Relaxed surfaces of HgCd2Te2Se (Cmc21)

Miller indices refer to the conventional cell with roughly a = 13.7 Å, b = 7.9 Å, c = 7.5 Å. A slab's termination, or an adsorbate's site, needn't be the most stable one. Unless it was free, the lattice is the bulk crystal's, which may come from another functional.

A (110) slab (8 Cd, 4 Hg, 4 Se and 8 Te atoms), relaxed in r2SCAN+rVV10:
24
Lattice="7.4019 0 0 0 7.8065 0 0 0 25.7764" pbc="T T F"
Te 4.736 7.333 7.013
Se 1.006 4.45 7.101
Hg 3.428 5.051 7.759
Cd 7.267 6.64 7.838
Cd 0.228 3.326 9.335
Cd 3.959 0.584 9.491
Te 4.793 3.301 9.493
Te 1.106 0.642 9.571
Te 1.112 4.561 11.734
Se 4.78 7.205 11.733
Cd 3.942 4.691 11.798
Hg 0.061 7.176 11.893
Hg 3.762 0.63 13.884
Se 1.079 0.601 14.043
Cd 0.241 3.115 13.979
Te 4.813 3.246 14.043
Te 4.807 7.165 16.205
Te 1.092 4.505 16.284
Cd 0.258 7.223 16.285
Cd 3.929 4.481 16.441
Cd 3.567 1.167 17.938
Hg 7.129 2.755 18.017
Se 4.707 3.356 18.675
Te 1.035 0.474 18.764

A (100) slab (8 Cd, 4 Hg, 4 Se and 8 Te atoms), relaxed in r2SCAN+rVV10 with the first 8 atoms held:
24
Lattice="7.4019 0 0 0 7.8029 0 0 0 25.7668" pbc="T T F"
Te 1.044 1.298 11.712
Te 4.745 6.505 11.712
Cd 3.865 1.38 11.815
Cd 0.164 6.423 11.815
Hg 7.379 2.623 13.952
Se 4.709 2.677 13.952
Se 1.008 5.126 13.952
Hg 3.678 5.18 13.952
Se 0.939 1.383 7.079
Se 4.64 6.42 7.079
Hg 3.339 0.74 7.744
Hg 7.04 7.063 7.744
Cd 0.154 2.527 9.32
Cd 3.855 5.276 9.32
Te 4.715 2.58 9.4
Te 1.014 5.223 9.4
Te 1.073 1.291 16.168
Cd 3.926 1.436 16.169
Cd 0.225 6.366 16.169
Te 4.774 6.512 16.168
Cd 7.22 3.025 17.955
Cd 3.519 4.778 17.955
Te 4.654 2.391 18.702
Te 0.953 5.411 18.702

A (010) slab (12 Cd, 6 Hg, 6 Se and 12 Te atoms), relaxed in r2SCAN+rVV10:
36
Lattice="7.4019 0 0 0 13.5234 0 0 0 23.6359" pbc="T T F"
Se 0.932 0 7.033
Te 0.969 4.484 6.953
Te 0.969 9.039 6.953
Hg 3.307 0 7.919
Cd 3.472 4.625 8.02
Cd 3.472 8.899 8.02
Cd 0.315 2.165 8.397
Hg 0.28 6.762 8.401
Cd 0.315 11.358 8.397
Te 4.828 2.24 8.608
Te 4.828 11.283 8.608
Se 4.82 6.762 8.661
Se 1.087 6.762 11.019
Te 1.123 2.238 11.113
Te 1.123 11.285 11.113
Hg 3.775 6.762 11.178
Cd 3.954 2.133 11.31
Cd 3.954 11.39 11.31
Cd 0.253 4.629 12.326
Cd 0.253 8.895 12.326
Hg 0.074 0 12.458
Te 4.824 4.524 12.523
Te 4.824 9 12.523
Se 4.788 0 12.617
Se 1.12 0 14.975
Te 1.127 4.522 15.028
Te 1.127 9.002 15.028
Hg 3.981 0 15.235
Cd 4.016 4.596 15.239
Cd 4.016 8.927 15.239
Cd 7.173 2.137 15.616
Cd 7.173 11.387 15.616
Hg 7.008 6.762 15.717
Se 4.633 6.762 16.602
Te 4.67 2.277 16.683
Te 4.67 11.246 16.683

A (310) slab (12 Cd, 6 Hg, 6 Se and 12 Te atoms), relaxed in r2SCAN+rVV10:
36
Lattice="7.4019 0 0 0 13.5171 0 0 0 23.77" pbc="T T F"
Te 4.624 1.135 6.993
Te 4.652 10.167 7.026
Se 4.65 5.646 7.132
Cd 7.15 1.156 7.963
Hg 7.012 5.768 8.053
Cd 7.169 9.999 8.057
Cd 4.017 3.451 8.449
Hg 3.996 7.863 8.42
Cd 4.038 12.425 8.609
Te 1.128 3.468 8.661
Se 1.113 7.847 8.66
Te 1.131 12.369 8.695
Te 4.816 7.896 11.14
Te 4.829 3.364 11.17
Cd 0.255 7.885 11.182
Se 4.796 12.439 11.173
Hg 0.086 12.45 11.346
Cd 0.259 3.269 11.361
Hg 3.787 1.076 12.424
Cd 3.96 10.257 12.409
Se 1.095 1.087 12.597
Te 1.115 5.629 12.63
Cd 3.956 5.641 12.588
Te 1.128 10.161 12.6
Te 4.832 1.157 15.074
Se 4.814 5.678 15.11
Te 4.828 10.058 15.109
Cd 0.337 1.1 15.161
Hg 0.295 5.662 15.35
Cd 0.316 10.075 15.321
Cd 3.468 3.526 15.713
Hg 3.311 7.758 15.717
Cd 3.449 12.369 15.807
Se 0.949 7.879 16.638
Te 0.951 3.359 16.744
Te 0.923 12.39 16.777
